Relaxed structures from a DFT study of CH3Br adsorbed on Mo(111)

They can include metastable forms and reference structures, such as a clean host or a free molecule. Learned potentials proposed many of the starting structures, and made any amorphous part.

A slab (BrCH3Mo84), relaxed in rev-vdW-DF2 with the first 42 atoms held:
89
Lattice="11.7814 0 0 -5.8907 10.203 0 0 0 27.5" pbc="T T F"
Mo 9.257 0.486 6
Mo 1.683 1.943 6
Mo 5.891 3.401 6
Mo -1.683 4.859 6
Mo 2.525 6.316 6
Mo 6.732 7.774 6
Mo -0.841 9.231 6
Mo 6.732 0.972 6.909
Mo -0.841 2.429 6.909
Mo 3.366 3.887 6.909
Mo 7.574 5.344 6.909
Mo 0 6.802 6.909
Mo 4.208 8.26 6.909
Mo -3.366 9.717 6.909
Mo 0 0 7.818
Mo 4.208 1.458 7.818
Mo 8.415 2.915 7.818
Mo 0.842 4.373 7.818
Mo 5.049 5.83 7.818
Mo -2.525 7.288 7.818
Mo 1.683 8.745 7.818
Mo 9.257 0.486 8.727
Mo 1.683 1.943 8.727
Mo 5.891 3.401 8.727
Mo -1.683 4.859 8.727
Mo 2.525 6.316 8.727
Mo 6.732 7.774 8.727
Mo -0.841 9.231 8.727
Mo 6.732 0.972 9.636
Mo -0.841 2.429 9.636
Mo 3.366 3.887 9.636
Mo 7.574 5.344 9.636
Mo 0 6.802 9.636
Mo 4.208 8.26 9.636
Mo -3.366 9.717 9.636
Mo 0 0 10.545
Mo 4.208 1.458 10.545
Mo 8.415 2.915 10.545
Mo 0.842 4.373 10.545
Mo 5.049 5.83 10.545
Mo -2.525 7.288 10.545
Mo 1.683 8.745 10.545
Mo 9.255 0.487 11.463
Mo 1.684 1.944 11.461
Mo 5.891 3.404 11.47
Mo -1.684 4.862 11.469
Mo 2.523 6.317 11.465
Mo 6.732 7.774 11.466
Mo -0.839 9.23 11.465
Mo 6.73 0.967 12.398
Mo -0.843 2.427 12.398
Mo 3.366 3.884 12.399
Mo 7.573 5.336 12.391
Mo -0.003 6.799 12.398
Mo 4.205 8.253 12.395
Mo -3.365 9.711 12.394
Mo 11.776 0.003 13.288
Mo 4.2 1.454 13.289
Mo 8.41 2.919 13.292
Mo 0.841 4.375 13.291
Mo 5.048 5.828 13.297
Mo -2.532 7.282 13.296
Mo 1.68 8.742 13.286
Mo 9.25 0.486 14.29
Mo 1.675 1.943 14.287
Mo 5.884 3.401 14.292
Mo -1.69 4.86 14.292
Mo 2.531 6.31 14.299
Mo 6.726 7.773 14.251
Mo -0.853 9.221 14.296
Mo 6.721 0.967 15.02
Mo -0.842 2.435 15.023
Mo 3.36 3.879 15.029
Mo -0.003 6.8 15.026
Mo 4.203 8.264 15.022
Mo -3.376 9.715 15.023
Mo 7.577 5.311 15.058
Mo 11.768 0.005 15.736
Mo 4.199 1.446 15.742
Mo 8.425 2.856 15.748
Mo 0.842 4.372 15.744
Mo 1.674 8.738 15.74
Mo 4.985 5.838 15.767
Mo -2.498 7.327 15.765
Br 7.179 6.456 17.512
H 8.736 4.859 18.829
H 7.014 4.245 18.852
C 7.685 5.092 19.02
H 7.511 5.611 19.966

A slab (BrCH3Mo84), relaxed in rev-vdW-DF2 with the first 42 atoms held:
89
Lattice="11.7814 0 0 -5.8907 10.203 0 0 0 27.5" pbc="T T F"
Mo 9.257 0.486 6
Mo 1.683 1.943 6
Mo 5.891 3.401 6
Mo -1.683 4.859 6
Mo 2.525 6.316 6
Mo 6.732 7.774 6
Mo -0.841 9.231 6
Mo 6.732 0.972 6.909
Mo -0.841 2.429 6.909
Mo 3.366 3.887 6.909
Mo 7.574 5.344 6.909
Mo 0 6.802 6.909
Mo 4.208 8.26 6.909
Mo -3.366 9.717 6.909
Mo 0 0 7.818
Mo 4.208 1.458 7.818
Mo 8.415 2.915 7.818
Mo 0.842 4.373 7.818
Mo 5.049 5.83 7.818
Mo -2.525 7.288 7.818
Mo 1.683 8.745 7.818
Mo 9.257 0.486 8.727
Mo 1.683 1.943 8.727
Mo 5.891 3.401 8.727
Mo -1.683 4.859 8.727
Mo 2.525 6.316 8.727
Mo 6.732 7.774 8.727
Mo -0.841 9.231 8.727
Mo 6.732 0.972 9.636
Mo -0.841 2.429 9.636
Mo 3.366 3.887 9.636
Mo 7.574 5.344 9.636
Mo 0 6.802 9.636
Mo 4.208 8.26 9.636
Mo -3.366 9.717 9.636
Mo 0 0 10.545
Mo 4.208 1.458 10.545
Mo 8.415 2.915 10.545
Mo 0.842 4.373 10.545
Mo 5.049 5.83 10.545
Mo -2.525 7.288 10.545
Mo 1.683 8.745 10.545
Mo 9.257 0.487 11.466
Mo 1.68 1.944 11.464
Mo 5.893 3.404 11.464
Mo -1.683 4.859 11.466
Mo 2.525 6.317 11.467
Mo 6.733 7.775 11.467
Mo -0.839 9.227 11.463
Mo 6.727 0.967 12.396
Mo -0.843 2.425 12.403
Mo 3.366 3.879 12.398
Mo 7.572 5.34 12.403
Mo -0.002 6.794 12.401
Mo 4.206 8.255 12.404
Mo -3.365 9.714 12.398
Mo 4.204 1.452 13.254
Mo 8.409 2.911 13.289
Mo 0.841 4.371 13.29
Mo 5.041 5.827 13.29
Mo -2.531 7.287 13.289
Mo 1.678 8.747 13.289
Mo 5.89 10.2 13.289
Mo 9.252 0.484 14.301
Mo 1.685 1.939 14.278
Mo 5.878 3.39 14.278
Mo -1.69 4.855 14.3
Mo 2.516 6.318 14.298
Mo 6.725 7.768 14.303
Mo -0.851 9.233 14.288
Mo 6.707 0.97 15.027
Mo -0.837 2.426 15.023
Mo 3.363 3.875 15.024
Mo 7.56 5.333 15.023
Mo -0.007 6.801 15.021
Mo 4.2 8.257 15.025
Mo -3.357 9.727 15.027
Mo 8.408 2.909 15.737
Mo 0.836 4.374 15.741
Mo 5.032 5.826 15.741
Mo -2.534 7.285 15.738
Mo 1.671 8.747 15.739
Mo 5.882 10.196 15.738
Mo 4.211 1.419 15.795
Br 3.808 2.497 18.202
H 3.68 0.196 19.31
H 5.387 0.82 19.313
C 4.337 1.043 19.521
H 4.181 1.464 20.517

A slab (BrCH3Mo84), relaxed in rev-vdW-DF2 with the first 42 atoms held:
89
Lattice="11.7814 0 0 -5.8907 10.203 0 0 0 27.5" pbc="T T F"
Mo 9.257 0.486 6
Mo 1.683 1.943 6
Mo 5.891 3.401 6
Mo -1.683 4.859 6
Mo 2.525 6.316 6
Mo 6.732 7.774 6
Mo -0.841 9.231 6
Mo 6.732 0.972 6.909
Mo -0.841 2.429 6.909
Mo 3.366 3.887 6.909
Mo 7.574 5.344 6.909
Mo 0 6.802 6.909
Mo 4.208 8.26 6.909
Mo -3.366 9.717 6.909
Mo 0 0 7.818
Mo 4.208 1.458 7.818
Mo 8.415 2.915 7.818
Mo 0.842 4.373 7.818
Mo 5.049 5.83 7.818
Mo -2.525 7.288 7.818
Mo 1.683 8.745 7.818
Mo 9.257 0.486 8.727
Mo 1.683 1.943 8.727
Mo 5.891 3.401 8.727
Mo -1.683 4.859 8.727
Mo 2.525 6.316 8.727
Mo 6.732 7.774 8.727
Mo -0.841 9.231 8.727
Mo 6.732 0.972 9.636
Mo -0.841 2.429 9.636
Mo 3.366 3.887 9.636
Mo 7.574 5.344 9.636
Mo 0 6.802 9.636
Mo 4.208 8.26 9.636
Mo -3.366 9.717 9.636
Mo 0 0 10.545
Mo 4.208 1.458 10.545
Mo 8.415 2.915 10.545
Mo 0.842 4.373 10.545
Mo 5.049 5.83 10.545
Mo -2.525 7.288 10.545
Mo 1.683 8.745 10.545
Mo 9.257 0.487 11.466
Mo 1.683 1.944 11.466
Mo 5.891 3.402 11.466
Mo -1.682 4.857 11.464
Mo 2.525 6.316 11.466
Mo 6.73 7.774 11.464
Mo -0.837 9.235 11.462
Mo 6.732 0.969 12.401
Mo -0.843 2.424 12.403
Mo 3.364 3.882 12.403
Mo 7.574 5.342 12.398
Mo -0.004 6.798 12.397
Mo 4.205 8.255 12.402
Mo -3.366 9.709 12.396
Mo 0 -0.001 13.29
Mo 4.2 1.455 13.288
Mo 8.408 2.918 13.289
Mo 0.837 4.375 13.288
Mo 5.047 5.829 13.29
Mo -2.526 7.29 13.255
Mo 1.68 8.743 13.289
Mo 9.251 0.484 14.299
Mo 1.674 1.943 14.302
Mo 5.879 3.396 14.296
Mo -1.693 4.865 14.28
Mo 2.52 6.316 14.303
Mo 6.734 7.77 14.279
Mo -0.851 9.224 14.286
Mo 6.723 0.967 15.021
Mo -0.853 2.436 15.022
Mo 3.361 3.882 15.024
Mo 7.572 5.346 15.026
Mo -0.024 6.806 15.026
Mo 4.213 8.254 15.024
Mo -3.363 9.695 15.025
Mo 4.195 1.447 15.739
Mo 8.399 2.91 15.741
Mo 0.835 4.371 15.737
Mo 5.042 5.821 15.742
Mo 1.673 8.741 15.737
Mo 5.881 10.201 15.737
Mo -2.511 7.309 15.794
Br -3.26 6.41 18.191
H -1.143 7.339 19.283
H -2.487 8.561 19.341
C -2.194 7.523 19.518
H -2.477 7.165 20.511

A slab (BrCH3Mo84), relaxed in rev-vdW-DF2 with the first 42 atoms held:
89
Lattice="11.7814 0 0 -5.8907 10.203 0 0 0 27.5" pbc="T T F"
Mo 9.257 0.486 6
Mo 1.683 1.943 6
Mo 5.891 3.401 6
Mo -1.683 4.859 6
Mo 2.525 6.316 6
Mo 6.732 7.774 6
Mo -0.841 9.231 6
Mo 6.732 0.972 6.909
Mo -0.841 2.429 6.909
Mo 3.366 3.887 6.909
Mo 7.574 5.344 6.909
Mo 0 6.802 6.909
Mo 4.208 8.26 6.909
Mo -3.366 9.717 6.909
Mo 0 0 7.818
Mo 4.208 1.458 7.818
Mo 8.415 2.915 7.818
Mo 0.842 4.373 7.818
Mo 5.049 5.83 7.818
Mo -2.525 7.288 7.818
Mo 1.683 8.745 7.818
Mo 9.257 0.486 8.727
Mo 1.683 1.943 8.727
Mo 5.891 3.401 8.727
Mo -1.683 4.859 8.727
Mo 2.525 6.316 8.727
Mo 6.732 7.774 8.727
Mo -0.841 9.231 8.727
Mo 6.732 0.972 9.636
Mo -0.841 2.429 9.636
Mo 3.366 3.887 9.636
Mo 7.574 5.344 9.636
Mo 0 6.802 9.636
Mo 4.208 8.26 9.636
Mo -3.366 9.717 9.636
Mo 0 0 10.545
Mo 4.208 1.458 10.545
Mo 8.415 2.915 10.545
Mo 0.842 4.373 10.545
Mo 5.049 5.83 10.545
Mo -2.525 7.288 10.545
Mo 1.683 8.745 10.545
Mo 9.257 0.487 11.466
Mo 1.683 1.944 11.467
Mo 5.891 3.402 11.466
Mo -1.681 4.856 11.466
Mo 2.524 6.316 11.466
Mo 6.727 7.775 11.462
Mo -0.839 9.234 11.464
Mo 6.73 0.967 12.403
Mo -0.844 2.424 12.404
Mo 3.364 3.881 12.404
Mo 7.574 5.343 12.397
Mo -0.005 6.798 12.397
Mo 4.203 8.256 12.4
Mo -3.367 9.71 12.397
Mo 11.778 0 13.289
Mo 4.198 1.455 13.289
Mo 8.407 2.918 13.29
Mo 0.836 4.375 13.29
Mo 5.046 5.828 13.289
Mo -2.534 7.287 13.254
Mo 1.676 8.741 13.29
Mo 9.247 0.484 14.3
Mo 1.671 1.943 14.304
Mo 5.881 3.397 14.301
Mo -1.696 4.865 14.281
Mo 2.521 6.313 14.297
Mo 6.73 7.771 14.287
Mo -0.856 9.223 14.277
Mo 6.72 0.96 15.022
Mo -0.852 2.436 15.024
Mo 3.36 3.884 15.025
Mo 7.578 5.358 15.028
Mo -0.015 6.8 15.025
Mo 4.204 8.257 15.021
Mo -3.37 9.695 15.025
Mo 4.196 1.453 15.738
Mo 8.403 2.91 15.737
Mo 0.836 4.374 15.741
Mo 5.045 5.827 15.739
Mo 1.675 8.735 15.741
Mo 5.881 10.198 15.738
Mo -2.569 7.291 15.794
Br -1.449 7.108 18.207
H -3.694 6.633 19.333
H -3.366 8.419 19.273
C -2.97 7.43 19.516
H -2.527 7.382 20.514

A slab (BrCH3Mo84), relaxed in rev-vdW-DF2 with the first 42 atoms held:
89
Lattice="11.7814 0 0 -5.8907 10.203 0 0 0 27.5" pbc="T T F"
Mo 9.257 0.486 6
Mo 1.683 1.943 6
Mo 5.891 3.401 6
Mo -1.683 4.859 6
Mo 2.525 6.316 6
Mo 6.732 7.774 6
Mo -0.841 9.231 6
Mo 6.732 0.972 6.909
Mo -0.841 2.429 6.909
Mo 3.366 3.887 6.909
Mo 7.574 5.344 6.909
Mo 0 6.802 6.909
Mo 4.208 8.26 6.909
Mo -3.366 9.717 6.909
Mo 0 0 7.818
Mo 4.208 1.458 7.818
Mo 8.415 2.915 7.818
Mo 0.842 4.373 7.818
Mo 5.049 5.83 7.818
Mo -2.525 7.288 7.818
Mo 1.683 8.745 7.818
Mo 9.257 0.486 8.727
Mo 1.683 1.943 8.727
Mo 5.891 3.401 8.727
Mo -1.683 4.859 8.727
Mo 2.525 6.316 8.727
Mo 6.732 7.774 8.727
Mo -0.841 9.231 8.727
Mo 6.732 0.972 9.636
Mo -0.841 2.429 9.636
Mo 3.366 3.887 9.636
Mo 7.574 5.344 9.636
Mo 0 6.802 9.636
Mo 4.208 8.26 9.636
Mo -3.366 9.717 9.636
Mo 0 0 10.545
Mo 4.208 1.458 10.545
Mo 8.415 2.915 10.545
Mo 0.842 4.373 10.545
Mo 5.049 5.83 10.545
Mo -2.525 7.288 10.545
Mo 1.683 8.745 10.545
Mo 9.257 0.487 11.466
Mo 1.68 1.944 11.464
Mo 5.893 3.404 11.464
Mo -1.683 4.859 11.466
Mo 2.525 6.317 11.467
Mo 6.733 7.775 11.467
Mo -0.839 9.227 11.463
Mo 6.727 0.967 12.396
Mo -0.843 2.425 12.403
Mo 3.366 3.879 12.398
Mo 7.572 5.34 12.403
Mo -0.002 6.794 12.401
Mo 4.206 8.255 12.403
Mo -3.365 9.714 12.398
Mo 4.204 1.452 13.255
Mo 8.409 2.911 13.289
Mo 0.841 4.371 13.29
Mo 5.041 5.827 13.29
Mo -2.531 7.287 13.289
Mo 1.678 8.747 13.289
Mo 5.89 10.2 13.289
Mo 9.253 0.484 14.301
Mo 1.685 1.939 14.277
Mo 5.878 3.39 14.279
Mo -1.69 4.855 14.3
Mo 2.516 6.318 14.298
Mo 6.725 7.768 14.303
Mo -0.85 9.233 14.288
Mo 6.707 0.969 15.027
Mo -0.837 2.426 15.023
Mo 3.363 3.875 15.024
Mo 7.56 5.334 15.023
Mo -0.007 6.801 15.021
Mo 4.2 8.257 15.025
Mo -3.358 9.727 15.027
Mo 8.407 2.909 15.737
Mo 0.836 4.374 15.741
Mo 5.032 5.826 15.741
Mo -2.534 7.285 15.738
Mo 1.671 8.747 15.739
Mo 5.882 10.196 15.738
Mo 4.21 1.419 15.795
Br 3.743 2.487 18.195
H 3.62 0.162 19.249
H 5.296 0.848 19.4
C 4.226 1.028 19.527
H 3.975 1.423 20.514
